Relaxed structures from a DFT study of the Σ19 (116)[1-10] symmetric tilt grain boundary in bcc Mo

They can include metastable forms and reference structures, such as a clean host or a free molecule. Learned potentials proposed many of the starting structures, and made any amorphous part.

One form of the boundary (Mo54), relaxed in r2SCAN:
{"group": "Pmn2_1", "cell": {"a": 4.456, "b": 6.867, "c": 28.196}, "sites": [["Mo", "2a", 0, 0.0089, 0.3513], ["Mo", "2a", 0, 0.0356, 0.7942], ["Mo", "2a", 0, 0.0971, 0.0903], ["Mo", "2a", 0, 0.1121, 0.4621], ["Mo", "2a", 0, 0.2016, 0.9817], ["Mo", "2a", 0, 0.2185, 0.5713], ["Mo", "2a", 0, 0.2743, 0.2756], ["Mo", "2a", 0, 0.3031, 0.8754], ["Mo", "2a", 0, 0.3183, 0.6772], ["Mo", "2a", 0, 0.3553, 0.1629], ["Mo", "2a", 0, 0.3745, 0.3902], ["Mo", "2a", 0, 0.4089, 0.7751], ["Mo", "2a", 0, 0.465, 0.0538], ["Mo", "2a", 0, 0.482, 0.4994], ["Mo", "2a", 0, 0.5715, 0.945], ["Mo", "2a", 0, 0.5881, 0.6088], ["Mo", "2a", 0, 0.6295, 0.2262], ["Mo", "2a", 0, 0.6435, 0.3241], ["Mo", "2a", 0, 0.6846, 0.8358], ["Mo", "2a", 0, 0.7055, 0.72], ["Mo", "2a", 0, 0.733, 0.124], ["Mo", "2a", 0, 0.7467, 0.4282], ["Mo", "2a", 0, 0.8346, 0.0168], ["Mo", "2a", 0, 0.8521, 0.5365], ["Mo", "2a", 0, 0.9392, 0.9076], ["Mo", "2a", 0, 0.9554, 0.6461], ["Mo", "2a", 0, 0.9961, 0.2009]]}

One form of the boundary (Mo50), relaxed in r2SCAN:
{"group": "Pmna", "cell": {"a": 4.456, "b": 6.867, "c": 26.173}, "sites": [["Mo", "2a", 0, 0, 0], ["Mo", "4h", 0, 0.0521, 0.4423], ["Mo", "4h", 0, 0.1013, 0.1142], ["Mo", "4h", 0, 0.154, 0.3294], ["Mo", "4h", 0, 0.1651, 0.8008], ["Mo", "4h", 0, 0.2063, 0.2234], ["Mo", "4h", 0, 0.2109, 0.6395], ["Mo", "4h", 0, 0.2636, 0.9212], ["Mo", "4h", 0, 0.3152, 0.5203], ["Mo", "4h", 0, 0.3692, 0.0391], ["Mo", "4h", 0, 0.423, 0.4019], ["Mo", "4h", 0, 0.469, 0.7204], ["Mo", "4h", 0, 0.4805, 0.1567]]}

One form of the boundary (Mo98), relaxed in r2SCAN:
98
Lattice="4.4559 6.867 0 -4.4559 6.867 0 0 0 25.505" pbc="T T T"
Mo 0 4.68 0.146
Mo 0 11.551 0.167
Mo -2.226 6.859 0.651
Mo 2.226 6.859 0.651
Mo 0 2.157 1.137
Mo 0 9.034 1.159
Mo -2.227 4.33 1.68
Mo 2.227 4.33 1.68
Mo 0 6.507 2.203
Mo 0 13.351 2.199
Mo -2.228 8.667 2.646
Mo 2.228 8.667 2.646
Mo 0 3.982 3.198
Mo 0 10.836 3.242
Mo -2.222 6.125 3.734
Mo 2.222 6.125 3.734
Mo 0 1.449 4.152
Mo 0 8.371 4.208
Mo -2.109 3.643 4.717
Mo 2.109 3.643 4.717
Mo 0 5.728 5.348
Mo 0 12.467 5.372
Mo -2.266 7.957 5.572
Mo 2.266 7.957 5.572
Mo 0 0.744 7.005
Mo -2.159 5.6 7.019
Mo 2.159 5.6 7.019
Mo 0 7.724 7.013
Mo -1.239 10.161 7.007
Mo 1.239 10.161 7.007
Mo 0 3.344 7.543
Mo -2.273 7.967 8.459
Mo 2.273 7.967 8.459
Mo 0 12.494 8.696
Mo 0 5.78 8.762
Mo -2.12 3.652 9.331
Mo 2.12 3.652 9.331
Mo 0 8.394 9.847
Mo 0 1.452 9.903
Mo -2.229 6.148 10.316
Mo 2.229 6.148 10.316
Mo 0 3.998 10.84
Mo 0 10.857 10.826
Mo -2.232 8.682 11.4
Mo 2.232 8.682 11.4
Mo 0 6.53 11.865
Mo 0 13.375 11.864
Mo -2.229 4.349 12.37
Mo 2.229 4.349 12.37
Mo 0 2.183 12.919
Mo 0 9.053 12.899
Mo -2.226 6.875 13.404
Mo 2.226 6.875 13.404
Mo 0 4.7 13.912
Mo 0 11.576 13.889
Mo -2.227 9.403 14.432
Mo 2.227 9.403 14.432
Mo 0 0.382 14.952
Mo 0 7.227 14.956
Mo -2.228 5.067 15.398
Mo 2.228 5.067 15.398
Mo 0 9.752 15.95
Mo 0 2.898 15.994
Mo -2.222 7.609 16.487
Mo 2.222 7.609 16.487
Mo 0 12.285 16.905
Mo 0 5.363 16.961
Mo -2.109 10.091 17.47
Mo 2.109 10.091 17.47
Mo 0 1.267 18.124
Mo 0 8.006 18.1
Mo -2.266 5.777 18.325
Mo 2.266 5.777 18.325
Mo -1.239 3.573 19.759
Mo 1.239 3.573 19.759
Mo 0 6.01 19.765
Mo -2.159 8.134 19.772
Mo 2.159 8.134 19.772
Mo 0 12.99 19.757
Mo 0 10.39 20.296
Mo -2.273 5.767 21.212
Mo 2.273 5.767 21.212
Mo 0 1.24 21.449
Mo 0 7.954 21.514
Mo -2.12 10.082 22.084
Mo 2.12 10.082 22.084
Mo 0 5.34 22.6
Mo 0 12.282 22.655
Mo -2.229 7.586 23.069
Mo 2.229 7.586 23.069
Mo 0 2.877 23.578
Mo 0 9.736 23.592
Mo -2.232 5.052 24.153
Mo 2.232 5.052 24.153
Mo 0 0.359 24.616
Mo 0 7.204 24.617
Mo -2.229 9.385 25.122
Mo 2.229 9.385 25.122

One form of the boundary (Mo50), relaxed in r2SCAN:
{"group": "P2_12_12", "cell": {"a": 4.456, "b": 25.801, "c": 6.867}, "sites": [["Mo", "2a", 0, 0, 0.5421], ["Mo", "4c", 0.1001, 0.5609, 0.5141], ["Mo", "4c", 0.1463, 0.8802, 0.4466], ["Mo", "4c", 0.154, 0.6803, 0.6045], ["Mo", "4c", 0.1558, 0.7603, 0.3425], ["Mo", "4c", 0.1562, 0.7991, 0.7101], ["Mo", "4c", 0.1578, 0.7206, 0.9739], ["Mo", "4c", 0.1585, 0.6422, 0.2384], ["Mo", "4c", 0.1586, 0.8392, 0.0802], ["Mo", "4c", 0.1659, 0.6027, 0.8671], ["Mo", "4c", 0.1751, 0.9157, 0.8122], ["Mo", "4c", 0.1953, 0.9626, 0.1772], ["Mo", "4c", 0.2168, 0.5292, 0.1224]]}

The boundary's supercell (Mo100), relaxed in r2SCAN:
100
Lattice="4.4559 6.867 0 -4.4559 6.867 0 0 0 26.1735" pbc="T T T"
Mo -1.114 4.33 0.115
Mo -1.114 11.197 0.115
Mo -3.342 6.51 0.6
Mo 1.114 6.51 0.6
Mo -1.114 1.809 1.152
Mo -1.114 8.676 1.152
Mo 1.114 3.959 1.659
Mo 1.114 10.826 1.659
Mo -1.114 6.166 2.078
Mo 3.342 6.166 2.078
Mo -3.342 8.315 2.743
Mo 1.114 8.315 2.743
Mo -1.114 3.564 3.196
Mo -1.114 10.431 3.196
Mo -3.342 5.808 3.554
Mo 1.114 5.808 3.554
Mo -1.114 8 4.308
Mo 3.342 8 4.308
Mo 1.114 3.22 4.851
Mo -1.114 5.454 4.937
Mo 3.342 5.454 4.937
Mo 1.114 10.087 4.851
Mo -3.342 5.454 6.329
Mo 1.114 5.454 6.329
Mo -1.114 3.22 6.416
Mo -1.114 10.087 6.416
Mo -3.342 8 6.959
Mo 1.114 8 6.959
Mo -1.114 5.808 7.713
Mo 3.342 5.808 7.713
Mo 1.114 3.564 8.071
Mo 1.114 10.431 8.071
Mo -1.114 8.315 8.524
Mo 3.342 8.315 8.524
Mo -3.342 6.166 9.188
Mo 1.114 6.166 9.188
Mo -1.114 3.959 9.608
Mo -1.114 10.826 9.608
Mo 1.114 1.809 10.115
Mo 1.114 8.676 10.115
Mo -1.114 6.51 10.667
Mo 3.342 6.51 10.667
Mo 1.114 4.33 11.151
Mo 1.114 11.197 11.151
Mo -1.114 2.165 11.646
Mo -1.114 9.032 11.646
Mo -3.342 6.867 12.177
Mo 1.114 6.867 12.177
Mo -1.114 4.702 12.707
Mo -1.114 11.569 12.707
Mo 1.114 2.537 13.202
Mo 1.114 9.404 13.202
Mo -1.114 7.224 13.686
Mo 3.342 7.224 13.686
Mo 1.114 5.058 14.238
Mo 1.114 11.925 14.238
Mo -1.114 2.908 14.746
Mo -1.114 9.775 14.746
Mo -3.342 7.567 15.165
Mo 1.114 7.567 15.165
Mo -1.114 5.419 15.829
Mo 3.342 5.419 15.829
Mo 1.114 3.303 16.283
Mo 1.114 10.17 16.283
Mo -1.114 7.926 16.641
Mo 3.342 7.926 16.641
Mo -3.342 5.734 17.394
Mo 1.114 5.734 17.394
Mo -1.114 3.647 17.938
Mo -1.114 10.514 17.938
Mo -3.342 8.279 18.024
Mo 1.114 8.279 18.024
Mo -1.114 8.279 19.416
Mo 3.342 8.279 19.416
Mo 1.114 3.647 19.503
Mo 1.114 10.514 19.503
Mo -1.114 5.734 20.046
Mo 3.342 5.734 20.046
Mo -3.342 7.926 20.799
Mo 1.114 7.926 20.799
Mo -1.114 3.303 21.157
Mo -1.114 10.17 21.157
Mo -3.342 5.419 21.611
Mo 1.114 5.419 21.611
Mo -1.114 7.567 22.275
Mo 3.342 7.567 22.275
Mo 1.114 2.908 22.695
Mo 1.114 9.775 22.695
Mo -1.114 5.058 23.202
Mo -1.114 11.925 23.202
Mo -3.342 7.224 23.754
Mo 1.114 7.224 23.754
Mo -1.114 2.537 24.238
Mo -1.114 9.404 24.238
Mo 1.114 4.702 24.733
Mo 1.114 11.569 24.733
Mo -1.114 6.867 25.263
Mo 3.342 6.867 25.263
Mo 1.114 2.165 25.794
Mo 1.114 9.032 25.794

The boundary's supercell (Mo100), relaxed in r2SCAN:
100
Lattice="4.4559 6.867 0 -4.4559 6.867 0 0 0 26.1735" pbc="T T T"
Mo -1.113 4.178 0.112
Mo -1.113 11.045 0.112
Mo -3.341 6.364 0.583
Mo 1.115 6.364 0.583
Mo -1.113 8.523 1.167
Mo 3.343 8.523 1.167
Mo 1.115 3.807 1.652
Mo 1.115 10.674 1.652
Mo -1.113 6.013 2.065
Mo 3.343 6.013 2.065
Mo -3.341 8.17 2.76
Mo 1.115 8.169 2.76
Mo -1.113 3.409 3.196
Mo -1.113 10.276 3.196
Mo -3.341 5.666 3.516
Mo 1.115 5.665 3.516
Mo -1.113 7.873 4.383
Mo 3.342 7.874 4.383
Mo 1.114 3.133 4.889
Mo -1.114 5.304 4.899
Mo 3.342 5.304 4.899
Mo 1.114 10 4.889
Mo -3.343 5.613 6.276
Mo 1.114 5.613 6.276
Mo -1.114 3.303 6.473
Mo -1.114 10.17 6.473
Mo -3.342 8.125 6.998
Mo 1.114 8.125 6.998
Mo -1.115 5.967 7.66
Mo 3.341 5.967 7.66
Mo 1.113 3.731 8.069
Mo 1.113 10.598 8.069
Mo -1.115 8.461 8.544
Mo 3.341 8.461 8.544
Mo -3.343 6.317 9.164
Mo 1.113 6.317 9.164
Mo -1.115 4.117 9.601
Mo -1.115 10.984 9.601
Mo 1.113 1.96 10.121
Mo 1.113 8.827 10.121
Mo -1.115 6.655 10.646
Mo 3.341 6.655 10.646
Mo 1.113 4.486 11.15
Mo 1.113 11.353 11.15
Mo -1.115 2.313 11.646
Mo -1.115 9.18 11.646
Mo -3.343 7.013 12.173
Mo 1.113 7.013 12.173
Mo -1.115 4.851 12.708
Mo -1.115 11.718 12.708
Mo 1.113 2.689 13.199
Mo 1.113 9.556 13.199
Mo -1.115 7.37 13.669
Mo 3.341 7.37 13.669
Mo -3.343 5.211 14.254
Mo 1.113 5.211 14.254
Mo -1.115 3.06 14.739
Mo -1.115 9.927 14.739
Mo -3.343 7.721 15.152
Mo 1.113 7.721 15.152
Mo -1.115 5.565 15.847
Mo 3.341 5.564 15.847
Mo 1.113 3.458 16.283
Mo 1.113 10.325 16.283
Mo -1.115 8.068 16.603
Mo 3.341 8.068 16.603
Mo -3.342 5.86 17.47
Mo 1.113 5.86 17.47
Mo -1.114 3.734 17.976
Mo -3.342 8.43 17.986
Mo 1.114 8.43 17.986
Mo -1.114 10.601 17.975
Mo -1.114 8.121 19.362
Mo 3.343 8.121 19.362
Mo 1.114 3.564 19.559
Mo 1.114 10.431 19.56
Mo -1.114 5.609 20.084
Mo 3.342 5.609 20.084
Mo -3.341 7.767 20.747
Mo 1.115 7.767 20.747
Mo -1.113 3.136 21.156
Mo -1.113 10.003 21.156
Mo -3.341 5.273 21.631
Mo 1.115 5.273 21.631
Mo -1.113 7.417 22.25
Mo 3.343 7.417 22.25
Mo 1.115 2.75 22.688
Mo 1.115 9.617 22.688
Mo -1.113 4.907 23.207
Mo -1.113 11.774 23.207
Mo -3.341 7.079 23.733
Mo 1.115 7.079 23.733
Mo -1.113 2.381 24.237
Mo -1.113 9.248 24.237
Mo 1.115 4.554 24.733
Mo 1.115 11.42 24.733
Mo -1.113 6.721 25.26
Mo 3.343 6.721 25.26
Mo 1.115 2.016 25.794
Mo 1.115 8.883 25.794

The boundary's supercell (Mo102), relaxed in r2SCAN:
102
Lattice="4.4559 6.867 0 -4.4559 6.867 0 0 0 26.1735" pbc="T T T"
Mo -1.113 4.126 0.049
Mo -1.116 11.022 0.054
Mo -3.341 6.312 0.485
Mo 1.113 6.312 0.484
Mo -1.114 8.497 1.035
Mo 3.341 8.476 1.078
Mo 1.117 3.762 1.56
Mo 1.11 10.633 1.558
Mo -1.115 5.954 1.972
Mo 3.343 6.01 2.027
Mo 0.988 8.15 2.529
Mo -3.215 8.151 2.535
Mo -1.114 3.237 3.166
Mo -1.112 10.223 3.151
Mo -3.301 5.591 3.376
Mo 1.076 5.587 3.373
Mo 0.109 0.921 4.786
Mo 1.183 3.224 4.795
Mo -1.11 5.235 4.778
Mo 3.34 5.35 4.792
Mo 2.113 7.789 4.784
Mo 1.048 10.094 4.797
Mo -1.108 7.833 5.259
Mo -3.289 5.597 6.213
Mo 1.068 5.595 6.214
Mo -1.112 3.255 6.45
Mo -1.111 10.268 6.499
Mo -3.228 8.149 7.069
Mo 1.002 8.152 7.074
Mo -1.112 5.949 7.633
Mo 3.345 6.024 7.579
Mo 1.114 3.775 8.041
Mo 1.116 10.645 8.048
Mo 3.343 8.492 8.539
Mo -1.113 8.499 8.555
Mo -3.34 6.319 9.12
Mo 1.114 6.318 9.118
Mo -1.114 4.136 9.562
Mo -1.114 11.034 9.562
Mo 1.114 1.99 10.086
Mo 1.115 8.868 10.089
Mo -1.113 6.683 10.595
Mo 3.342 6.696 10.583
Mo 1.117 4.519 11.093
Mo 1.112 11.393 11.105
Mo -1.113 2.354 11.596
Mo -1.114 9.222 11.601
Mo -3.342 7.047 12.111
Mo 1.115 7.06 12.092
Mo -1.114 4.875 12.608
Mo -1.114 11.753 12.61
Mo 1.116 2.712 13.14
Mo 1.113 9.608 13.135
Mo -1.113 7.422 13.571
Mo 3.341 7.422 13.571
Mo 1.114 5.237 14.122
Mo -3.341 5.258 14.165
Mo -1.11 3.101 14.645
Mo -1.117 9.972 14.646
Mo -3.343 7.724 15.114
Mo 1.115 7.78 15.058
Mo -0.988 5.584 15.616
Mo 3.215 5.582 15.622
Mo 1.112 3.511 16.238
Mo 1.114 10.497 16.253
Mo -1.076 8.146 16.46
Mo 3.301 8.143 16.463
Mo -1.048 3.64 17.884
Mo -2.113 5.945 17.871
Mo -3.34 8.383 17.879
Mo 1.11 8.499 17.864
Mo -1.183 10.51 17.882
Mo -0.109 12.813 17.873
Mo 1.108 5.901 18.346
Mo -1.068 8.139 19.301
Mo 3.289 8.137 19.3
Mo 1.112 10.479 19.537
Mo 1.111 3.466 19.586
Mo -1.002 5.582 20.16
Mo 3.228 5.585 20.156
Mo -3.345 7.71 20.666
Mo 1.112 7.785 20.72
Mo -1.116 3.089 21.135
Mo -1.114 9.959 21.128
Mo -3.343 5.242 21.626
Mo 1.113 5.235 21.642
Mo -1.114 7.416 22.205
Mo 3.34 7.415 22.207
Mo 1.114 2.7 22.648
Mo 1.114 9.598 22.649
Mo -1.115 4.866 23.175
Mo -1.114 11.744 23.173
Mo -3.342 7.038 23.67
Mo 1.113 7.051 23.682
Mo -1.112 2.341 24.192
Mo -1.117 9.215 24.179
Mo 1.114 4.512 24.688
Mo 1.113 11.38 24.682
Mo -1.115 6.674 25.179
Mo 3.342 6.687 25.198
Mo 1.114 1.981 25.697
Mo 1.114 8.859 25.694

The cleaved cell (Mo50), relaxed in r2SCAN:
50
Lattice="4.4559 0 0 0 6.867 0 0 0 39.1735" pbc="T T F"
Mo 1.115 5.533 7.122
Mo 3.343 3.287 7.617
Mo 1.115 0.999 8.045
Mo 3.343 5.776 8.421
Mo 1.115 3.656 8.897
Mo 3.343 1.484 9.431
Mo 1.115 6.182 10.019
Mo 3.343 4.014 10.524
Mo 1.115 1.843 11.023
Mo 3.343 6.531 11.499
Mo 1.115 4.352 12.016
Mo 3.343 2.191 12.532
Mo 1.115 0.015 13.044
Mo 3.343 4.727 13.592
Mo 1.115 2.557 14.071
Mo 3.343 0.371 14.543
Mo 1.115 5.076 15.106
Mo 3.343 2.916 15.611
Mo 1.115 0.708 16.032
Mo 3.343 5.435 16.701
Mo 1.115 3.32 17.144
Mo 3.343 1.068 17.504
Mo 1.115 5.75 18.271
Mo 3.343 3.657 18.819
Mo 1.115 1.436 18.886
Mo 3.343 1.401 20.278
Mo 1.115 3.638 20.366
Mo 3.343 5.722 20.915
Mo 1.115 1.035 21.659
Mo 3.343 3.286 22.029
Mo 1.115 5.403 22.477
Mo 3.343 0.678 23.138
Mo 1.115 2.884 23.561
Mo 3.343 5.046 24.069
Mo 1.115 0.343 24.627
Mo 3.343 2.527 25.101
Mo 1.115 4.698 25.582
Mo 3.343 6.854 26.129
Mo 1.115 2.163 26.641
Mo 3.343 4.323 27.158
Mo 1.115 6.502 27.674
Mo 3.343 1.814 28.15
Mo 1.115 3.986 28.649
Mo 3.343 6.154 29.154
Mo 1.115 1.455 29.743
Mo 3.343 3.629 30.276
Mo 1.115 5.748 30.753
Mo 3.343 0.971 31.128
Mo 1.115 3.259 31.556
Mo 3.343 5.504 32.052

One form of the boundary (Mo50), relaxed in r2SCAN:
{"group": "Pmn2_1", "cell": {"a": 4.456, "b": 6.867, "c": 26.155}, "sites": [["Mo", "2a", 0, 0.0174, 0.4651], ["Mo", "2a", 0, 0.0351, 0.9068], ["Mo", "2a", 0, 0.1193, 0.5791], ["Mo", "2a", 0, 0.1345, 0.7929], ["Mo", "2a", 0, 0.1807, 0.2672], ["Mo", "2a", 0, 0.1934, 0.1053], ["Mo", "2a", 0, 0.2243, 0.6874], ["Mo", "2a", 0, 0.2814, 0.3866], ["Mo", "2a", 0, 0.2977, 0.9855], ["Mo", "2a", 0, 0.3871, 0.5042], ["Mo", "2a", 0, 0.4044, 0.8669], ["Mo", "2a", 0, 0.4588, 0.1868], ["Mo", "2a", 0, 0.4996, 0.622], ["Mo", "2a", 0, 0.5208, 0.7467], ["Mo", "2a", 0, 0.5396, 0.3084], ["Mo", "2a", 0, 0.5588, 0.0631], ["Mo", "2a", 0, 0.649, 0.4261], ["Mo", "2a", 0, 0.6672, 0.945], ["Mo", "2a", 0, 0.7543, 0.5445], ["Mo", "2a", 0, 0.7714, 0.8263], ["Mo", "2a", 0, 0.8138, 0.2401], ["Mo", "2a", 0, 0.8281, 0.1345], ["Mo", "2a", 0, 0.8503, 0.6667], ["Mo", "2a", 0, 0.9162, 0.3503], ["Mo", "2a", 0, 0.9309, 0.0224]]}

The boundary's supercell (Mo108), relaxed in r2SCAN:
108
Lattice="4.4559 6.867 0 -4.4559 6.867 0 0 0 28.1963" pbc="T T T"
Mo -3.336 5.732 0.474
Mo 1.12 5.732 0.474
Mo -1.108 7.888 1.03
Mo 3.348 7.888 1.03
Mo 1.12 3.199 1.516
Mo 1.12 10.066 1.517
Mo -1.108 5.375 2.012
Mo 3.348 5.376 2.012
Mo -3.336 7.539 2.544
Mo 1.12 7.539 2.544
Mo -1.109 2.835 3.068
Mo -1.109 9.702 3.068
Mo 1.12 5.041 3.498
Mo 1.119 11.908 3.498
Mo -1.109 7.179 4.118
Mo 3.347 7.179 4.118
Mo 1.118 2.446 4.594
Mo 1.118 9.313 4.593
Mo -1.109 4.684 4.998
Mo -1.11 11.551 4.998
Mo -3.34 6.846 5.667
Mo 1.117 6.845 5.667
Mo -1.112 2.023 6.195
Mo -1.112 8.89 6.195
Mo 1.116 4.331 6.378
Mo 1.115 11.197 6.377
Mo 1.113 1.881 7.779
Mo -1.115 4.055 7.757
Mo 1.113 8.747 7.778
Mo -1.115 10.922 7.757
Mo -1.115 6.617 8.289
Mo 3.339 6.617 8.289
Mo 1.11 4.419 9.139
Mo 1.111 11.286 9.139
Mo -1.118 2.166 9.468
Mo -1.118 9.033 9.468
Mo -3.347 6.927 9.907
Mo 1.109 6.927 9.907
Mo -1.119 4.78 10.587
Mo -1.119 11.647 10.587
Mo 1.109 2.568 11.002
Mo 1.109 9.435 11.001
Mo -1.12 7.278 11.492
Mo 3.336 7.278 11.492
Mo 1.108 5.124 12.074
Mo 1.108 11.991 12.074
Mo -1.12 2.936 12.548
Mo -1.12 9.803 12.547
Mo -3.348 7.632 13.034
Mo 1.108 7.632 13.035
Mo -1.12 5.476 13.58
Mo 3.336 5.476 13.58
Mo 1.108 3.307 14.081
Mo 1.108 10.174 14.081
Mo -1.12 8.002 14.572
Mo 3.336 8.002 14.572
Mo -3.348 5.846 15.128
Mo 1.108 5.846 15.128
Mo -1.12 3.668 15.615
Mo -1.12 10.535 15.614
Mo -3.348 8.358 16.11
Mo 1.108 8.359 16.111
Mo -1.12 6.195 16.642
Mo 3.336 6.195 16.643
Mo 1.109 4.032 17.166
Mo 1.109 10.899 17.166
Mo -1.119 1.826 17.596
Mo -1.12 8.693 17.596
Mo -3.347 6.555 18.216
Mo 1.109 6.555 18.216
Mo -1.118 4.421 18.692
Mo -1.118 11.288 18.692
Mo 1.11 2.183 19.096
Mo 1.109 9.05 19.097
Mo -1.117 6.888 19.765
Mo 3.34 6.888 19.765
Mo 1.112 4.844 20.293
Mo 1.112 11.711 20.293
Mo -1.115 2.537 20.475
Mo -1.116 9.403 20.476
Mo 1.115 2.812 21.856
Mo -1.113 4.987 21.876
Mo 1.115 9.679 21.855
Mo -1.113 11.853 21.877
Mo -3.339 7.117 22.387
Mo 1.115 7.117 22.387
Mo -1.111 2.448 23.237
Mo -1.11 9.315 23.238
Mo 1.118 4.701 23.566
Mo 1.118 11.568 23.566
Mo -1.109 6.807 24.005
Mo 3.347 6.807 24.005
Mo 1.119 2.087 24.685
Mo 1.119 8.954 24.685
Mo -1.109 4.299 25.099
Mo -1.109 11.166 25.1
Mo -3.336 6.456 25.59
Mo 1.12 6.455 25.591
Mo -1.108 1.743 26.172
Mo -1.108 8.61 26.172
Mo 1.12 3.931 26.645
Mo 1.12 10.798 26.646
Mo -1.108 6.102 27.133
Mo 3.348 6.102 27.133
Mo -3.336 8.258 27.678
Mo 1.12 8.258 27.678
Mo -1.108 3.56 28.18
Mo -1.108 10.427 28.18

The boundary's supercell (Mo110), relaxed in r2SCAN:
110
Lattice="4.4559 6.867 0 -4.4559 6.867 0 0 0 28.1963" pbc="T T T"
Mo -3.341 5.426 0.431
Mo 1.115 5.416 0.417
Mo -1.112 7.589 0.942
Mo 3.342 7.588 0.938
Mo 1.114 2.872 1.454
Mo 1.116 9.769 1.456
Mo -1.111 5.053 1.902
Mo -1.114 11.922 1.897
Mo -3.341 7.226 2.479
Mo 1.116 7.235 2.469
Mo -1.111 2.514 2.977
Mo -1.114 9.382 2.975
Mo 1.115 4.694 3.388
Mo 1.115 11.636 3.444
Mo -0.998 6.888 3.955
Mo 3.234 6.888 3.955
Mo 1.116 9.005 4.518
Mo 1.115 1.991 4.566
Mo -1.063 4.335 4.808
Mo -1.162 11.205 4.807
Mo 1.113 6.564 5.779
Mo -1.183 1.965 6.22
Mo 1.118 3.962 6.238
Mo -2.115 6.527 6.232
Mo -1.043 8.831 6.223
Mo 1.113 10.95 6.228
Mo -0.116 13.391 6.24
Mo -1.068 4.334 7.641
Mo -1.156 11.199 7.644
Mo 1.116 1.973 7.857
Mo 1.116 8.965 7.873
Mo -0.985 6.891 8.48
Mo 3.217 6.894 8.485
Mo 1.116 4.702 9.045
Mo 1.115 11.626 8.989
Mo -1.118 2.508 9.46
Mo -1.108 9.373 9.463
Mo -3.341 7.22 9.944
Mo 1.116 7.237 9.983
Mo -1.111 5.055 10.534
Mo -1.114 11.922 10.537
Mo 1.114 2.868 10.973
Mo 1.114 9.765 10.969
Mo -1.113 7.586 11.49
Mo 3.342 7.587 11.495
Mo -3.34 5.426 11.999
Mo 1.112 5.414 12.019
Mo -1.116 3.249 12.503
Mo -1.113 10.124 12.508
Mo -3.344 7.941 12.99
Mo 1.115 7.946 13.002
Mo -1.114 5.784 13.533
Mo 3.341 5.785 13.537
Mo 1.11 3.607 14.022
Mo 1.116 10.483 14.024
Mo -1.115 8.318 14.515
Mo 3.341 8.308 14.529
Mo -3.342 6.146 15.036
Mo 1.112 6.145 15.04
Mo -1.116 3.965 15.554
Mo -1.114 10.862 15.552
Mo 1.114 1.812 15.995
Mo 1.111 8.681 16.001
Mo -1.116 6.499 16.567
Mo 3.341 6.508 16.577
Mo 1.114 4.352 17.073
Mo 1.111 11.22 17.075
Mo -1.115 2.098 17.543
Mo -1.115 9.04 17.487
Mo -3.234 6.846 18.053
Mo 0.998 6.846 18.054
Mo -1.116 4.729 18.616
Mo -1.115 11.743 18.664
Mo 1.162 2.529 18.905
Mo 1.063 9.399 18.906
Mo -1.113 7.17 19.877
Mo 0.116 0.343 20.338
Mo -1.113 2.784 20.326
Mo 1.043 4.903 20.321
Mo 2.115 7.207 20.33
Mo -1.118 9.772 20.336
Mo 1.183 11.769 20.318
Mo 1.156 2.535 21.742
Mo 1.068 9.4 21.739
Mo -1.116 4.769 21.971
Mo -1.116 11.761 21.955
Mo -3.217 6.84 22.583
Mo 0.985 6.843 22.578
Mo -1.115 2.108 23.087
Mo -1.116 9.031 23.143
Mo 1.108 4.361 23.561
Mo 1.118 11.226 23.558
Mo 3.341 6.514 24.042
Mo -1.116 6.497 24.081
Mo 1.114 1.812 24.636
Mo 1.111 8.679 24.632
Mo -1.114 3.969 25.068
Mo -1.114 10.866 25.071
Mo -3.342 6.147 25.593
Mo 1.113 6.148 25.589
Mo -1.112 8.32 26.117
Mo 3.34 8.308 26.097
Mo 1.113 3.61 26.606
Mo 1.116 10.485 26.601
Mo -1.115 5.787 27.1
Mo 3.344 5.793 27.088
Mo -3.341 7.949 27.636
Mo 1.114 7.95 27.631
Mo -1.116 3.251 28.122
Mo -1.11 10.127 28.12

The cleaved cell (Mo54), relaxed in r2SCAN:
54
Lattice="4.4559 0 0 0 6.867 0 0 0 41.1964" pbc="T T F"
Mo 3.343 4.184 7.108
Mo 1.115 1.93 7.61
Mo 3.343 6.52 8.035
Mo 1.115 4.433 8.407
Mo 3.343 2.315 8.882
Mo 1.115 0.136 9.422
Mo 3.343 4.842 10.009
Mo 1.115 2.676 10.507
Mo 3.343 0.494 11.016
Mo 1.115 5.188 11.493
Mo 3.343 3.008 12.003
Mo 1.115 0.84 12.515
Mo 3.343 5.546 13.049
Mo 1.115 3.386 13.562
Mo 3.343 1.205 14.042
Mo 1.115 5.912 14.583
Mo 3.343 3.739 15.077
Mo 1.115 1.559 15.565
Mo 3.343 6.26 16.117
Mo 1.115 4.108 16.631
Mo 3.343 1.898 17.051
Mo 1.115 6.625 17.694
Mo 3.343 4.5 18.154
Mo 1.115 2.258 18.539
Mo 3.343 0.087 19.254
Mo 1.115 4.88 19.801
Mo 3.343 2.616 19.92
Mo 1.115 2.745 21.312
Mo 3.343 4.949 21.349
Mo 1.115 0.195 21.896
Mo 3.343 2.389 22.694
Mo 1.115 4.636 23.042
Mo 3.343 6.748 23.485
Mo 1.115 2.021 24.156
Mo 3.343 4.237 24.568
Mo 1.115 6.385 25.069
Mo 3.343 1.678 25.643
Mo 1.115 3.863 26.12
Mo 3.343 6.034 26.612
Mo 1.115 1.326 27.154
Mo 3.343 3.508 27.635
Mo 1.115 5.669 28.145
Mo 3.343 0.961 28.684
Mo 1.115 3.13 29.193
Mo 3.343 5.31 29.703
Mo 1.115 0.617 30.18
Mo 3.343 2.798 30.689
Mo 1.115 4.965 31.186
Mo 3.343 0.257 31.775
Mo 1.115 2.436 32.314
Mo 3.343 4.555 32.789
Mo 1.115 6.642 33.16
Mo 3.343 2.058 33.587
Mo 1.115 4.307 34.088
